Relaxed surfaces of Mg5ZrPd6 (Immm)

Miller indices refer to the conventional cell with roughly a = 4.6 Å, b = 6.4 Å, c = 13.7 Å. A slab's termination, or an adsorbate's site, needn't be the most stable one. Unless it was free, the lattice is the bulk crystal's, which may come from another functional.

A (001) slab (10 Mg, 12 Pd and 2 Zr atoms), relaxed in RPBE:
24
Lattice="4.6632 0 0 0 6.4409 0 0 0 26.5721" pbc="T T F"
Mg 0 0 7.422
Mg 0 3.22 7.544
Pd 2.332 1.624 7.655
Pd 2.332 4.817 7.655
Zr 2.332 0 9.797
Pd 0 1.603 9.836
Pd 0 4.838 9.836
Mg 2.332 3.22 9.871
Pd 2.332 1.59 12.123
Mg 0 3.22 12.134
Pd 2.332 4.851 12.123
Mg 0 0 12.152
Mg 2.332 0 14.438
Pd 0 1.63 14.45
Mg 2.332 3.22 14.42
Pd 0 4.81 14.45
Mg 0 0 16.702
Pd 2.332 1.618 16.736
Pd 2.332 4.823 16.736
Zr 0 3.22 16.775
Pd 0 1.596 18.917
Pd 0 4.845 18.917
Mg 2.332 0 19.028
Mg 2.332 3.22 19.15

A (001) slab with H added as an adsorbate (1 H, 20 Mg, 24 Pd and 4 Zr atoms), relaxed in RPBE with the first 32 atoms held:
49
Lattice="4.6632 6.4409 0 -4.6632 6.4409 0 0 0 26.5721" pbc="T T F"
Mg 0 0 6.172
Mg 0 6.441 6.172
Mg 0 3.22 6.294
Mg 0 9.661 6.294
Pd -2.332 4.817 6.405
Pd 2.332 4.817 6.405
Pd -2.332 8.065 6.405
Pd 2.332 8.065 6.405
Zr -2.332 6.441 8.547
Zr 2.332 6.441 8.547
Pd 0 1.603 8.586
Mg -2.332 3.22 8.621
Mg 2.332 3.22 8.621
Pd 0 4.838 8.586
Pd 0 8.044 8.586
Pd 0 11.279 8.586
Mg 0 0 10.902
Mg 0 3.22 10.884
Pd -2.332 4.851 10.873
Pd 2.332 4.851 10.873
Mg 0 6.441 10.902
Pd -2.332 8.031 10.873
Pd 2.332 8.031 10.873
Mg 0 9.661 10.884
Pd 0 1.63 13.2
Mg -2.332 3.22 13.17
Mg 2.332 3.22 13.17
Pd 0 4.81 13.2
Mg -2.332 6.441 13.188
Mg 2.332 6.441 13.188
Pd 0 8.071 13.2
Pd 0 11.251 13.2
Mg -0.004 0.015 15.445
Pd -2.334 4.825 15.448
Mg 0.006 6.429 15.435
Zr 0.004 3.232 15.513
Pd -2.342 8.039 15.512
Pd 2.32 8.086 15.526
Zr -0.012 9.651 15.499
Pd 2.385 4.834 15.568
Pd -0.04 7.997 17.635
Pd -0.039 1.663 17.671
Pd -0.006 4.853 17.654
Pd -0.068 11.338 17.691
Mg -2.385 6.421 17.819
Mg 2.298 6.481 17.821
Mg 2.315 3.22 17.909
Mg 2.281 9.722 17.918
H -3.487 4.958 18.888

A (001) slab with H added as an adsorbate (1 H, 20 Mg, 24 Pd and 4 Zr atoms), relaxed in RPBE with the first 32 atoms held:
49
Lattice="4.6632 6.4409 0 -4.6632 6.4409 0 0 0 26.5721" pbc="T T F"
Mg 0 0 6.172
Mg 0 6.441 6.172
Mg 0 3.22 6.294
Mg 0 9.661 6.294
Pd -2.332 4.817 6.405
Pd 2.332 4.817 6.405
Pd -2.332 8.065 6.405
Pd 2.332 8.065 6.405
Zr -2.332 6.441 8.547
Zr 2.332 6.441 8.547
Pd 0 1.603 8.586
Mg -2.332 3.22 8.621
Mg 2.332 3.22 8.621
Pd 0 4.838 8.586
Pd 0 8.044 8.586
Pd 0 11.279 8.586
Mg 0 0 10.902
Mg 0 3.22 10.884
Pd -2.332 4.851 10.873
Pd 2.332 4.851 10.873
Mg 0 6.441 10.902
Pd -2.332 8.031 10.873
Pd 2.332 8.031 10.873
Mg 0 9.661 10.884
Pd 0 1.63 13.2
Mg -2.332 3.22 13.17
Mg 2.332 3.22 13.17
Pd 0 4.81 13.2
Mg -2.332 6.441 13.188
Mg 2.332 6.441 13.188
Pd 0 8.071 13.2
Pd 0 11.251 13.2
Mg 0 0.005 15.444
Mg 0 6.436 15.444
Zr 0 3.22 15.497
Pd -2.325 4.815 15.492
Pd 2.325 4.815 15.492
Pd -2.338 8.067 15.492
Pd 2.338 8.067 15.492
Zr 0 9.661 15.525
Pd 0 1.671 17.724
Pd 0 4.77 17.724
Pd 0 8.002 17.658
Pd 0 11.32 17.658
Mg -2.332 6.441 17.77
Mg 2.332 6.441 17.77
Mg -2.274 9.661 17.899
Mg 2.274 9.661 17.899
H 0 3.22 18.656

A (001) slab with OH added as an adsorbate (1 H, 20 Mg, 1 O, 24 Pd and 4 Zr atoms), relaxed in RPBE with the first 32 atoms held:
50
Lattice="4.6632 6.4409 0 -4.6632 6.4409 0 0 0 26.5721" pbc="T T F"
Mg 0 0 6.172
Mg 0 6.441 6.172
Mg 0 3.22 6.294
Mg 0 9.661 6.294
Pd -2.332 4.817 6.405
Pd 2.332 4.817 6.405
Pd -2.332 8.065 6.405
Pd 2.332 8.065 6.405
Zr -2.332 6.441 8.547
Zr 2.332 6.441 8.547
Pd 0 1.603 8.586
Mg -2.332 3.22 8.621
Mg 2.332 3.22 8.621
Pd 0 4.838 8.586
Pd 0 8.044 8.586
Pd 0 11.279 8.586
Mg 0 0 10.902
Mg 0 3.22 10.884
Pd -2.332 4.851 10.873
Pd 2.332 4.851 10.873
Mg 0 6.441 10.902
Pd -2.332 8.031 10.873
Pd 2.332 8.031 10.873
Mg 0 9.661 10.884
Pd 0 1.63 13.2
Mg -2.332 3.22 13.17
Mg 2.332 3.22 13.17
Pd 0 4.81 13.2
Mg -2.332 6.441 13.188
Mg 2.332 6.441 13.188
Pd 0 8.071 13.2
Pd 0 11.251 13.2
Mg -0.01 6.442 15.435
Mg 4.654 6.444 15.437
Zr -0.006 3.223 15.497
Pd -2.343 4.826 15.535
Pd 2.325 4.827 15.51
Pd -2.344 8.025 15.539
Pd 2.319 8.102 15.521
Zr -0.014 9.662 15.496
Pd -0.023 1.619 17.648
Pd 0.097 4.851 17.613
Pd -0.011 8.052 17.646
Pd -0.135 11.293 17.614
Mg 2.315 6.489 17.772
Mg 2.316 3.203 17.892
Mg -2.347 6.414 17.928
Mg -2.345 3.299 18.041
O -2.43 4.91 19.271
H -2.535 4.948 20.233

A (001) slab with OH added as an adsorbate (1 H, 20 Mg, 1 O, 24 Pd and 4 Zr atoms), relaxed in RPBE with the first 32 atoms held:
50
Lattice="4.6632 6.4409 0 -4.6632 6.4409 0 0 0 26.5721" pbc="T T F"
Mg 0 0 6.172
Mg 0 6.441 6.172
Mg 0 3.22 6.294
Mg 0 9.661 6.294
Pd -2.332 4.817 6.405
Pd 2.332 4.817 6.405
Pd -2.332 8.065 6.405
Pd 2.332 8.065 6.405
Zr -2.332 6.441 8.547
Zr 2.332 6.441 8.547
Pd 0 1.603 8.586
Mg -2.332 3.22 8.621
Mg 2.332 3.22 8.621
Pd 0 4.838 8.586
Pd 0 8.044 8.586
Pd 0 11.279 8.586
Mg 0 0 10.902
Mg 0 3.22 10.884
Pd -2.332 4.851 10.873
Pd 2.332 4.851 10.873
Mg 0 6.441 10.902
Pd -2.332 8.031 10.873
Pd 2.332 8.031 10.873
Mg 0 9.661 10.884
Pd 0 1.63 13.2
Mg -2.332 3.22 13.17
Mg 2.332 3.22 13.17
Pd 0 4.81 13.2
Mg -2.332 6.441 13.188
Mg 2.332 6.441 13.188
Pd 0 8.071 13.2
Pd 0 11.251 13.2
Zr 0.014 3.216 15.503
Pd -2.303 4.833 15.48
Pd 2.351 4.853 15.547
Mg -4.645 6.441 15.456
Mg 0.031 6.441 15.456
Pd -2.303 8.049 15.48
Pd 2.351 8.029 15.547
Zr 0.014 9.666 15.503
Pd 0.02 4.787 17.646
Pd 0.02 8.095 17.646
Pd 0.07 1.611 17.661
Mg -2.304 6.441 17.747
Pd 0.07 11.27 17.661
Mg -2.27 3.241 17.859
Mg 2.466 6.441 17.938
Mg -2.27 9.641 17.859
O 1.118 6.441 19.314
H 0.993 6.441 20.271
